Relaxed crystal structures

Ca4RhAu (C2/c), relaxed in r2SCAN:
{"group": "C2/c", "cell": {"a": 9.286, "b": 13.548, "c": 6.463, "beta": 123.33}, "sites": [["Ca", "8f", 0.121, 0.1735, 0.0916], ["Ca", "8f", 0.2064, 0.4406, 0.2751], ["Rh", "4e", 0, 0.0016, 0.25], ["Au", "4e", 0, 0.6367, 0.25]]}

Ca4LaTe5 (I4/mmm), relaxed in r2SCAN:
{"group": "I4/mmm", "cell": {"a": 4.525, "c": 32.083}, "sites": [["Ca", "4e", 0, 0, 0.2009], ["Ca", "4e", 0, 0, 0.3992], ["La", "2a", 0, 0, 0], ["Te", "2b", 0, 0, 0.5], ["Te", "4e", 0, 0, 0.1016], ["Te", "4e", 0, 0, 0.3]]}

Ca4LaTe5 (I4/m), relaxed in r2SCAN:
{"group": "I4/m", "cell": {"a": 10.113, "c": 6.402}, "sites": [["La", "2a", 0, 0, 0], ["Ca", "8h", 0.1995, 0.3986, 0], ["Te", "2b", 0, 0, 0.5], ["Te", "8h", 0.3039, 0.1019, 0]]}

Ca4LaTe5 (I4/mmm), relaxed in PBEsol:
{"group": "I4/mmm", "cell": {"a": 4.462, "c": 31.597}, "sites": [["Ca", "4e", 0, 0, 0.2009], ["Ca", "4e", 0, 0, 0.3994], ["La", "2a", 0, 0, 0], ["Te", "2b", 0, 0, 0.5], ["Te", "4e", 0, 0, 0.1015], ["Te", "4e", 0, 0, 0.3002]]}

Ca3IrSi3 (Cmcm), relaxed in r2SCAN:
{"group": "Cmcm", "cell": {"a": 4.17, "b": 10.66, "c": 13.111}, "sites": [["Ca", "4c", 0, 0.0161, 0.25], ["Ca", "8f", 0, 0.2723, 0.6027], ["Ir", "4a", 0, 0, 0], ["Si", "4c", 0, 0.3134, 0.25], ["Si", "8f", 0, 0.44, 0.0876]]}

Ca3Rh2Bi3 (Cmcm), relaxed in r2SCAN:
{"group": "Cmcm", "cell": {"a": 4.672, "b": 11.302, "c": 15.465}, "sites": [["Ca", "4c", 0, 0.1474, 0.25], ["Ca", "8f", 0, 0.4226, 0.1104], ["Rh", "8f", 0, 0.2926, 0.6034], ["Bi", "4c", 0, 0.8482, 0.25], ["Bi", "8f", 0, 0.1347, 0.0365]]}

Ca2PrRh (Cmcm), relaxed in r2SCAN:
{"group": "Cmcm", "cell": {"a": 3.983, "b": 12.91, "c": 9.607}, "sites": [["Ca", "8f", 0, 0.15, 0.0696], ["Pr", "4c", 0, 0.4173, 0.25], ["Rh", "4c", 0, 0.7694, 0.25]]}

Ca2PrRh (Pnma), relaxed in r2SCAN:
{"group": "Pnma", "cell": {"a": 7.563, "b": 9.749, "c": 6.575}, "sites": [["Ca", "8d", 0.1708, 0.0682, 0.3351], ["Pr", "4c", 0.0466, 0.25, 0.8561], ["Rh", "4c", 0.8772, 0.25, 0.4766]]}

Ca3LaTe4 (Pm-3m), relaxed in r2SCAN:
{"group": "Pm-3m", "cell": {"a": 6.411}, "sites": [["La", "1a", 0, 0, 0], ["Ca", "3c", 0, 0.5, 0.5], ["Te", "1b", 0.5, 0.5, 0.5], ["Te", "3d", 0.5, 0, 0]]}
